Relaxed crystal structures

La24Al7RhO48 (Cm), relaxed in HSE06:
{"group": "Cm", "cell": {"a": 11.287, "b": 18.7, "c": 11.794, "beta": 90.02}, "sites": [["La", "2a", 0, 0, 0], ["La", "2a", 0.2474, 0, 0.2095], ["La", "2a", 0.4942, 0, 0.9994], ["La", "2a", 0.747, 0, 0.2091], ["La", "4b", 0.0098, 0.4019, 0.7097], ["La", "4b", 0.0154, 0.1532, 0.2119], ["La", "4b", 0.0152, 0.3469, 0.2117], ["La", "4b", 0.0169, 0.0954, 0.708], ["La", "4b", 0.2454, 0.2507, 0.7084], ["La", "4b", 0.2645, 0.097, 0.4936], ["La", "4b", 0.2644, 0.1532, 0.9945], ["La", "4b", 0.2654, 0.4041, 0.4971], ["La", "4b", 0.2658, 0.3448, 0.0004], ["La", "4b", 0.496, 0.2505, 0.4974], ["Al", "2a", 0.0365, 0, 0.409], ["Al", "2a", 0.2854, 0, 0.7967], ["Al", "2a", 0.5366, 0, 0.4102], ["Al", "4b", 0.0369, 0.2507, 0.9095], ["Al", "4b", 0.2858, 0.2508, 0.2963], ["Rh", "2a", 0.775, 0, 0.8112], ["O", "2a", 0.0981, 0, 0.5481], ["O", "2a", 0.1297, 0, 0.8143], ["O", "2a", 0.343, 0, 0.6561], ["O", "2a", 0.3802, 0, 0.3919], ["O", "2a", 0.5941, 0, 0.5509], ["O", "2a", 0.6029, 0, 0.8145], ["O", "2a", 0.8557, 0, 0.6436], ["O", "2a", 0.8807, 0, 0.3893], ["O", "4b", 0.094, 0.2506, 0.0506], ["O", "4b", 0.1112, 0.0735, 0.3436], ["O", "4b", 0.1107, 0.4265, 0.3442], ["O", "4b", 0.1117, 0.1776, 0.8433], ["O", "4b", 0.1124, 0.3247, 0.8451], ["O", "4b", 0.1297, 0.2502, 0.3144], ["O", "4b", 0.1324, 0.1706, 0.5907], ["O", "4b", 0.1315, 0.3296, 0.5923], ["O", "4b", 0.133, 0.4201, 0.0925], ["O", "4b", 0.1337, 0.0799, 0.0939], ["O", "4b", 0.3418, 0.2524, 0.1549], ["O", "4b", 0.3577, 0.0739, 0.8627], ["O", "4b", 0.3605, 0.1767, 0.3601], ["O", "4b", 0.361, 0.3236, 0.3629], ["O", "4b", 0.3771, 0.4245, 0.8664], ["O", "4b", 0.3805, 0.1716, 0.612], ["O", "4b", 0.3805, 0.2495, 0.892], ["O", "4b", 0.3823, 0.0801, 0.1148], ["O", "4b", 0.3823, 0.3299, 0.6147], ["O", "4b", 0.3828, 0.4202, 0.1155]]}

La24Al7MoO48 (Cm), relaxed in HSE06:
{"group": "Cm", "cell": {"a": 11.303, "b": 18.729, "c": 11.778, "beta": 90.04}, "sites": [["La", "2a", 0, 0, 0], ["La", "2a", 0.246, 0, 0.2083], ["La", "2a", 0.4922, 0, 0.997], ["La", "2a", 0.7454, 0, 0.2071], ["La", "4b", 0.225, 0.3462, 0.9963], ["La", "4b", 0.2273, 0.1542, 0.9946], ["La", "4b", 0.2273, 0.4029, 0.4947], ["La", "4b", 0.2282, 0.0973, 0.4919], ["La", "4b", 0.2467, 0.2514, 0.7068], ["La", "4b", 0.4735, 0.0962, 0.7094], ["La", "4b", 0.4761, 0.3466, 0.2099], ["La", "4b", 0.4771, 0.1533, 0.2097], ["La", "4b", 0.4845, 0.401, 0.7086], ["La", "4b", 0.4961, 0.2491, 0.4958], ["Al", "2a", 0.2059, 0, 0.7967], ["Al", "2a", 0.4556, 0, 0.4089], ["Al", "2a", 0.9549, 0, 0.4094], ["Al", "4b", 0.2064, 0.2504, 0.2943], ["Al", "4b", 0.4548, 0.2509, 0.9087], ["Mo", "2a", 0.7224, 0, 0.801], ["O", "2a", 0.1112, 0, 0.3924], ["O", "2a", 0.1472, 0, 0.6562], ["O", "2a", 0.3612, 0, 0.8135], ["O", "2a", 0.392, 0, 0.5471], ["O", "2a", 0.6118, 0, 0.393], ["O", "2a", 0.6291, 0, 0.6562], ["O", "2a", 0.8881, 0, 0.8156], ["O", "2a", 0.8952, 0, 0.5499], ["O", "4b", 0.11, 0.0801, 0.115], ["O", "4b", 0.1096, 0.3304, 0.6126], ["O", "4b", 0.1095, 0.4204, 0.1139], ["O", "4b", 0.1109, 0.2497, 0.8904], ["O", "4b", 0.1119, 0.172, 0.6106], ["O", "4b", 0.1129, 0.4248, 0.8638], ["O", "4b", 0.1315, 0.1768, 0.3585], ["O", "4b", 0.1322, 0.3235, 0.3609], ["O", "4b", 0.1342, 0.0739, 0.8629], ["O", "4b", 0.1502, 0.252, 0.1529], ["O", "4b", 0.3582, 0.0801, 0.0926], ["O", "4b", 0.359, 0.1713, 0.5892], ["O", "4b", 0.3591, 0.4203, 0.0909], ["O", "4b", 0.3615, 0.3295, 0.5903], ["O", "4b", 0.3624, 0.2498, 0.3129], ["O", "4b", 0.3779, 0.1786, 0.8427], ["O", "4b", 0.3807, 0.3249, 0.8438], ["O", "4b", 0.3812, 0.4266, 0.343], ["O", "4b", 0.382, 0.0735, 0.3424], ["O", "4b", 0.3986, 0.2506, 0.0501]]}

La24Al7RhO48 (Cm), relaxed in PBEsol:
{"group": "Cm", "cell": {"a": 11.231, "b": 18.636, "c": 11.688, "beta": 90.41}, "sites": [["La", "2a", 0, 0, 0], ["La", "2a", 0.2483, 0, 0.7856], ["La", "2a", 0.4978, 0, 0.0001], ["La", "2a", 0.7454, 0, 0.7923], ["La", "4b", 0.0018, 0.2487, 0.5003], ["La", "4b", 0.017, 0.1536, 0.7865], ["La", "4b", 0.0174, 0.346, 0.7872], ["La", "4b", 0.0194, 0.0981, 0.2847], ["La", "4b", 0.0186, 0.4032, 0.2856], ["La", "4b", 0.2509, 0.2503, 0.2878], ["La", "4b", 0.2658, 0.4026, 0.5029], ["La", "4b", 0.2678, 0.1536, 0.9999], ["La", "4b", 0.2685, 0.3463, 0.0024], ["La", "4b", 0.2731, 0.0972, 0.501], ["Al", "2a", 0.2898, 0, 0.2007], ["Al", "2a", 0.5391, 0, 0.588], ["Al", "2a", 0.7906, 0, 0.2039], ["Al", "4b", 0.0386, 0.2501, 0.0857], ["Al", "4b", 0.2884, 0.2503, 0.7014], ["Rh", "2a", 0.0285, 0, 0.577], ["O", "2a", 0.1236, 0, 0.4402], ["O", "2a", 0.1319, 0, 0.1842], ["O", "2a", 0.3543, 0, 0.341], ["O", "2a", 0.3819, 0, 0.6064], ["O", "2a", 0.5986, 0, 0.446], ["O", "2a", 0.6331, 0, 0.1849], ["O", "2a", 0.8524, 0, 0.347], ["O", "2a", 0.8616, 0, 0.6188], ["O", "4b", 0.0949, 0.2493, 0.9428], ["O", "4b", 0.1127, 0.4255, 0.6547], ["O", "4b", 0.1148, 0.1759, 0.1513], ["O", "4b", 0.1151, 0.3238, 0.152], ["O", "4b", 0.1248, 0.0817, 0.65], ["O", "4b", 0.1312, 0.2508, 0.682], ["O", "4b", 0.1336, 0.42, 0.908], ["O", "4b", 0.1346, 0.0788, 0.9035], ["O", "4b", 0.136, 0.3288, 0.4046], ["O", "4b", 0.1375, 0.1709, 0.403], ["O", "4b", 0.3452, 0.25, 0.8449], ["O", "4b", 0.3641, 0.0741, 0.1337], ["O", "4b", 0.3641, 0.3246, 0.6363], ["O", "4b", 0.365, 0.426, 0.1367], ["O", "4b", 0.367, 0.1778, 0.6351], ["O", "4b", 0.3817, 0.2498, 0.1064], ["O", "4b", 0.3841, 0.0793, 0.8822], ["O", "4b", 0.385, 0.4202, 0.8851], ["O", "4b", 0.3863, 0.3302, 0.3839], ["O", "4b", 0.3879, 0.1718, 0.3822]]}

La24Al7MoO48 (Cm), relaxed in PBEsol:
{"group": "Cm", "cell": {"a": 11.262, "b": 18.609, "c": 11.691, "beta": 90.03}, "sites": [["La", "2a", 0, 0, 0], ["La", "2a", 0.2462, 0, 0.2126], ["La", "2a", 0.4923, 0, 0.0035], ["La", "2a", 0.7472, 0, 0.2118], ["La", "4b", 0.0089, 0.4014, 0.7113], ["La", "4b", 0.0146, 0.1535, 0.2129], ["La", "4b", 0.0159, 0.3464, 0.2137], ["La", "4b", 0.0197, 0.0961, 0.7121], ["La", "4b", 0.2462, 0.2514, 0.7111], ["La", "4b", 0.2645, 0.0971, 0.4958], ["La", "4b", 0.265, 0.1545, 0.9986], ["La", "4b", 0.2649, 0.4034, 0.4997], ["La", "4b", 0.2659, 0.3465, 0.9993], ["La", "4b", 0.4964, 0.251, 0.4986], ["Al", "2a", 0.0359, 0, 0.4131], ["Al", "2a", 0.2862, 0, 0.7997], ["Al", "2a", 0.5364, 0, 0.4136], ["Al", "4b", 0.0363, 0.2506, 0.9127], ["Al", "4b", 0.285, 0.2505, 0.2975], ["Mo", "2a", 0.771, 0, 0.8029], ["O", "2a", 0.0993, 0, 0.5536], ["O", "2a", 0.13, 0, 0.8185], ["O", "2a", 0.3441, 0, 0.6569], ["O", "2a", 0.3793, 0, 0.3943], ["O", "2a", 0.5948, 0, 0.5568], ["O", "2a", 0.6074, 0, 0.8206], ["O", "2a", 0.8621, 0, 0.6565], ["O", "2a", 0.8788, 0, 0.3954], ["O", "4b", 0.0929, 0.2507, 0.0561], ["O", "4b", 0.1109, 0.0741, 0.3464], ["O", "4b", 0.1116, 0.3253, 0.8474], ["O", "4b", 0.1119, 0.426, 0.3473], ["O", "4b", 0.1149, 0.1777, 0.8465], ["O", "4b", 0.1282, 0.2497, 0.3176], ["O", "4b", 0.1308, 0.329, 0.5937], ["O", "4b", 0.1326, 0.4204, 0.0954], ["O", "4b", 0.1337, 0.0801, 0.0963], ["O", "4b", 0.1337, 0.1714, 0.5931], ["O", "4b", 0.3413, 0.2519, 0.1541], ["O", "4b", 0.3599, 0.0745, 0.8662], ["O", "4b", 0.3604, 0.3244, 0.3643], ["O", "4b", 0.3615, 0.1763, 0.3622], ["O", "4b", 0.3793, 0.2502, 0.8929], ["O", "4b", 0.3798, 0.4247, 0.8659], ["O", "4b", 0.3808, 0.1722, 0.614], ["O", "4b", 0.3819, 0.08, 0.1185], ["O", "4b", 0.3823, 0.4206, 0.1166], ["O", "4b", 0.3832, 0.3303, 0.6163]]}

La24Al7SbO48 (Cm), relaxed in HSE06:
{"group": "Cm", "cell": {"a": 11.345, "b": 18.742, "c": 11.803, "beta": 90.73}, "sites": [["La", "2a", 0, 0, 0], ["La", "2a", 0.2427, 0, 0.794], ["La", "2a", 0.4896, 0, 0.0053], ["La", "2a", 0.7406, 0, 0.796], ["La", "4b", 0.2201, 0.097, 0.51], ["La", "4b", 0.2208, 0.4014, 0.5115], ["La", "4b", 0.2249, 0.154, 0.0068], ["La", "4b", 0.2254, 0.3446, 0.003], ["La", "4b", 0.2379, 0.2524, 0.2947], ["La", "4b", 0.4597, 0.0985, 0.2958], ["La", "4b", 0.4723, 0.3467, 0.7909], ["La", "4b", 0.4727, 0.1532, 0.793], ["La", "4b", 0.478, 0.403, 0.2874], ["La", "4b", 0.4898, 0.2509, 0.5048], ["Al", "2a", 0.2039, 0, 0.2053], ["Al", "2a", 0.4483, 0, 0.5958], ["Al", "2a", 0.9479, 0, 0.5921], ["Al", "4b", 0.201, 0.2504, 0.7077], ["Al", "4b", 0.452, 0.2507, 0.0934], ["Sb", "2a", 0.7076, 0, 0.2301], ["O", "2a", 0.104, 0, 0.6085], ["O", "2a", 0.1439, 0, 0.3448], ["O", "2a", 0.3605, 0, 0.1912], ["O", "2a", 0.3767, 0, 0.4605], ["O", "2a", 0.6011, 0, 0.3628], ["O", "2a", 0.6046, 0, 0.6137], ["O", "2a", 0.8852, 0, 0.4525], ["O", "2a", 0.9214, 0, 0.1728], ["O", "4b", 0.1015, 0.3303, 0.3897], ["O", "4b", 0.1054, 0.1722, 0.39], ["O", "4b", 0.1055, 0.4208, 0.8917], ["O", "4b", 0.1077, 0.2501, 0.1109], ["O", "4b", 0.1094, 0.0818, 0.8834], ["O", "4b", 0.1218, 0.4249, 0.1455], ["O", "4b", 0.125, 0.1772, 0.6428], ["O", "4b", 0.1257, 0.3235, 0.6418], ["O", "4b", 0.1405, 0.076, 0.1384], ["O", "4b", 0.1467, 0.253, 0.8487], ["O", "4b", 0.3511, 0.1721, 0.4136], ["O", "4b", 0.3531, 0.331, 0.4104], ["O", "4b", 0.3554, 0.4193, 0.9087], ["O", "4b", 0.3563, 0.2499, 0.6889], ["O", "4b", 0.3572, 0.0794, 0.9117], ["O", "4b", 0.3754, 0.4267, 0.6591], ["O", "4b", 0.376, 0.0736, 0.6623], ["O", "4b", 0.3762, 0.1787, 0.1596], ["O", "4b", 0.3762, 0.3241, 0.1566], ["O", "4b", 0.3953, 0.2504, 0.9517]]}

La24MgAl7O48 (Cm), relaxed in HSE06:
{"group": "Cm", "cell": {"a": 11.273, "b": 18.777, "c": 11.748, "beta": 90.21}, "sites": [["La", "2a", 0, 0, 0], ["La", "2a", 0.2477, 0, 0.2146], ["La", "2a", 0.4962, 0, 0.0038], ["La", "2a", 0.7484, 0, 0.2114], ["La", "4b", 0, 0.2504, 0.5013], ["La", "4b", 0.0172, 0.1533, 0.2141], ["La", "4b", 0.017, 0.4017, 0.7187], ["La", "4b", 0.0207, 0.0992, 0.7159], ["La", "4b", 0.0221, 0.3464, 0.2147], ["La", "4b", 0.2511, 0.2508, 0.712], ["La", "4b", 0.2663, 0.4005, 0.4925], ["La", "4b", 0.2668, 0.0976, 0.497], ["La", "4b", 0.2675, 0.3472, 0.9976], ["La", "4b", 0.2687, 0.1539, 0.002], ["Mg", "2a", 0.5329, 0, 0.409], ["Al", "2a", 0.0337, 0, 0.4154], ["Al", "2a", 0.2884, 0, 0.8001], ["Al", "2a", 0.7775, 0, 0.7999], ["Al", "4b", 0.0391, 0.2494, 0.9144], ["Al", "4b", 0.2902, 0.2485, 0.2986], ["O", "2a", 0.0794, 0, 0.5609], ["O", "2a", 0.1316, 0, 0.8172], ["O", "2a", 0.3464, 0, 0.6587], ["O", "2a", 0.3615, 0, 0.3965], ["O", "2a", 0.6021, 0, 0.5741], ["O", "2a", 0.6241, 0, 0.8284], ["O", "2a", 0.7997, 0, 0.6475], ["O", "2a", 0.878, 0, 0.3935], ["O", "4b", 0.0967, 0.2497, 0.0553], ["O", "4b", 0.1085, 0.0734, 0.3505], ["O", "4b", 0.1137, 0.1763, 0.8488], ["O", "4b", 0.1137, 0.3224, 0.8485], ["O", "4b", 0.1232, 0.4219, 0.3435], ["O", "4b", 0.1344, 0.248, 0.3189], ["O", "4b", 0.1346, 0.0797, 0.0953], ["O", "4b", 0.1352, 0.3297, 0.5966], ["O", "4b", 0.1352, 0.4201, 0.0934], ["O", "4b", 0.1357, 0.1714, 0.5977], ["O", "4b", 0.3452, 0.2501, 0.157], ["O", "4b", 0.3599, 0.4274, 0.8571], ["O", "4b", 0.3614, 0.0736, 0.8668], ["O", "4b", 0.365, 0.1755, 0.3648], ["O", "4b", 0.3667, 0.321, 0.3643], ["O", "4b", 0.3831, 0.2506, 0.8948], ["O", "4b", 0.3848, 0.0801, 0.1211], ["O", "4b", 0.3856, 0.1705, 0.6178], ["O", "4b", 0.3858, 0.4205, 0.114], ["O", "4b", 0.3868, 0.3293, 0.6169]]}

La24Al7TiO48 (Cm), relaxed in HSE06:
{"group": "Cm", "cell": {"a": 11.275, "b": 18.734, "c": 11.779, "beta": 90.02}, "sites": [["La", "2a", 0, 0, 0], ["La", "2a", 0.2484, 0, 0.2095], ["La", "2a", 0.4986, 0, 0.9984], ["La", "2a", 0.7482, 0, 0.2091], ["La", "4b", 0.2267, 0.3459, 0.9982], ["La", "4b", 0.2301, 0.0969, 0.4952], ["La", "4b", 0.2298, 0.1536, 0.9968], ["La", "4b", 0.2295, 0.4024, 0.4941], ["La", "4b", 0.2479, 0.2513, 0.7095], ["La", "4b", 0.4764, 0.0977, 0.7132], ["La", "4b", 0.4788, 0.1532, 0.212], ["La", "4b", 0.4788, 0.3466, 0.2113], ["La", "4b", 0.4845, 0.402, 0.7123], ["La", "4b", 0.4978, 0.2499, 0.4984], ["Al", "2a", 0.2093, 0, 0.7981], ["Al", "2a", 0.4583, 0, 0.411], ["Al", "2a", 0.9579, 0, 0.4119], ["Al", "4b", 0.2082, 0.2498, 0.2968], ["Al", "4b", 0.4573, 0.251, 0.911], ["Ti", "2a", 0.7161, 0, 0.7924], ["O", "2a", 0.1144, 0, 0.3945], ["O", "2a", 0.1507, 0, 0.6576], ["O", "2a", 0.3654, 0, 0.8149], ["O", "2a", 0.3978, 0, 0.5505], ["O", "2a", 0.6147, 0, 0.3928], ["O", "2a", 0.644, 0, 0.6514], ["O", "2a", 0.882, 0, 0.8185], ["O", "2a", 0.8987, 0, 0.5526], ["O", "4b", 0.1114, 0.3304, 0.6145], ["O", "4b", 0.1122, 0.0799, 0.1162], ["O", "4b", 0.1122, 0.4203, 0.1174], ["O", "4b", 0.1131, 0.1715, 0.6139], ["O", "4b", 0.1135, 0.2489, 0.8921], ["O", "4b", 0.1231, 0.424, 0.8677], ["O", "4b", 0.1334, 0.3229, 0.3628], ["O", "4b", 0.1335, 0.1764, 0.3619], ["O", "4b", 0.1365, 0.0737, 0.864], ["O", "4b", 0.1516, 0.2505, 0.1556], ["O", "4b", 0.3614, 0.0798, 0.0939], ["O", "4b", 0.3613, 0.1713, 0.5929], ["O", "4b", 0.3614, 0.4203, 0.0924], ["O", "4b", 0.3625, 0.3302, 0.5932], ["O", "4b", 0.3644, 0.2501, 0.3158], ["O", "4b", 0.3814, 0.1783, 0.8446], ["O", "4b", 0.3825, 0.3246, 0.8459], ["O", "4b", 0.3839, 0.0735, 0.3451], ["O", "4b", 0.3841, 0.4266, 0.3452], ["O", "4b", 0.4011, 0.2501, 0.0522]]}

La24Al7VO48 (Cm), relaxed in HSE06:
{"group": "Cm", "cell": {"a": 11.268, "b": 18.723, "c": 11.777, "beta": 90}, "sites": [["La", "2a", 0, 0, 0], ["La", "2a", 0.2484, 0, 0.7893], ["La", "2a", 0.4978, 0, 0.9998], ["La", "2a", 0.7488, 0, 0.7898], ["La", "4b", 0.2289, 0.3455, 0.0005], ["La", "4b", 0.2301, 0.4029, 0.5038], ["La", "4b", 0.2306, 0.0968, 0.5035], ["La", "4b", 0.2306, 0.1534, 0.0029], ["La", "4b", 0.2488, 0.2507, 0.2896], ["La", "4b", 0.4784, 0.0971, 0.2874], ["La", "4b", 0.4797, 0.1532, 0.7869], ["La", "4b", 0.48, 0.3467, 0.7875], ["La", "4b", 0.4835, 0.4026, 0.2869], ["La", "4b", 0.4987, 0.25, 0.5006], ["Al", "2a", 0.2101, 0, 0.2014], ["Al", "2a", 0.4589, 0, 0.5884], ["Al", "2a", 0.9588, 0, 0.5878], ["Al", "4b", 0.2091, 0.25, 0.702], ["Al", "4b", 0.4586, 0.2506, 0.0883], ["V", "2a", 0.7131, 0, 0.2012], ["O", "2a", 0.1153, 0, 0.6056], ["O", "2a", 0.1522, 0, 0.3422], ["O", "2a", 0.3664, 0, 0.1838], ["O", "2a", 0.3993, 0, 0.4484], ["O", "2a", 0.6153, 0, 0.6067], ["O", "2a", 0.6455, 0, 0.3468], ["O", "2a", 0.8804, 0, 0.1814], ["O", "2a", 0.9005, 0, 0.447], ["O", "4b", 0.1125, 0.3299, 0.3843], ["O", "4b", 0.1129, 0.0799, 0.8834], ["O", "4b", 0.1125, 0.4204, 0.8828], ["O", "4b", 0.1137, 0.1711, 0.385], ["O", "4b", 0.1149, 0.2491, 0.1066], ["O", "4b", 0.1274, 0.4239, 0.1332], ["O", "4b", 0.1345, 0.1765, 0.6371], ["O", "4b", 0.1343, 0.3232, 0.6362], ["O", "4b", 0.1369, 0.0737, 0.1357], ["O", "4b", 0.1526, 0.2508, 0.8433], ["O", "4b", 0.3623, 0.0796, 0.9054], ["O", "4b", 0.3624, 0.171, 0.4064], ["O", "4b", 0.3622, 0.4203, 0.9063], ["O", "4b", 0.363, 0.33, 0.4057], ["O", "4b", 0.3654, 0.2501, 0.6835], ["O", "4b", 0.3834, 0.1776, 0.1543], ["O", "4b", 0.3844, 0.0735, 0.6541], ["O", "4b", 0.3835, 0.3242, 0.1532], ["O", "4b", 0.3847, 0.4266, 0.654], ["O", "4b", 0.402, 0.25, 0.947]]}

La24GaAl7O48 (Cm), relaxed in HSE06:
{"group": "Cm", "cell": {"a": 11.25, "b": 18.724, "c": 11.777, "beta": 90.04}, "sites": [["La", "2a", 0, 0, 0], ["La", "2a", 0.2492, 0, 0.7896], ["La", "2a", 0.4991, 0, 0.0003], ["La", "2a", 0.7492, 0, 0.7897], ["La", "4b", 0.2304, 0.3458, 0.0014], ["La", "4b", 0.2308, 0.0967, 0.5033], ["La", "4b", 0.231, 0.1533, 0.0031], ["La", "4b", 0.2305, 0.4033, 0.5033], ["La", "4b", 0.2489, 0.2505, 0.2896], ["La", "4b", 0.4793, 0.0969, 0.2877], ["La", "4b", 0.4805, 0.1533, 0.7873], ["La", "4b", 0.4807, 0.3467, 0.7873], ["La", "4b", 0.4821, 0.4029, 0.2875], ["La", "4b", 0.499, 0.25, 0.5007], ["Ga", "2a", 0.7119, 0, 0.2033], ["Al", "2a", 0.21, 0, 0.2018], ["Al", "2a", 0.4595, 0, 0.5887], ["Al", "2a", 0.9597, 0, 0.588], ["Al", "4b", 0.2097, 0.2501, 0.702], ["Al", "4b", 0.4595, 0.2503, 0.0885], ["O", "2a", 0.1164, 0, 0.6063], ["O", "2a", 0.1527, 0, 0.3427], ["O", "2a", 0.3666, 0, 0.1838], ["O", "2a", 0.401, 0, 0.4482], ["O", "2a", 0.6161, 0, 0.6076], ["O", "2a", 0.6497, 0, 0.3496], ["O", "2a", 0.8742, 0, 0.182], ["O", "2a", 0.9025, 0, 0.4469], ["O", "4b", 0.1134, 0.0797, 0.8839], ["O", "4b", 0.1134, 0.1708, 0.3847], ["O", "4b", 0.1128, 0.3298, 0.3845], ["O", "4b", 0.1132, 0.4204, 0.8838], ["O", "4b", 0.1161, 0.2494, 0.1066], ["O", "4b", 0.1311, 0.4239, 0.135], ["O", "4b", 0.135, 0.1765, 0.6368], ["O", "4b", 0.1347, 0.3234, 0.6364], ["O", "4b", 0.136, 0.0735, 0.1361], ["O", "4b", 0.1529, 0.2504, 0.8432], ["O", "4b", 0.3632, 0.0795, 0.9059], ["O", "4b", 0.3628, 0.1707, 0.4062], ["O", "4b", 0.3632, 0.3298, 0.4059], ["O", "4b", 0.3631, 0.4203, 0.9059], ["O", "4b", 0.3662, 0.2501, 0.6837], ["O", "4b", 0.3845, 0.1771, 0.1544], ["O", "4b", 0.3849, 0.0735, 0.6542], ["O", "4b", 0.3846, 0.3238, 0.1537], ["O", "4b", 0.3853, 0.4266, 0.6539], ["O", "4b", 0.4025, 0.2499, 0.9474]]}
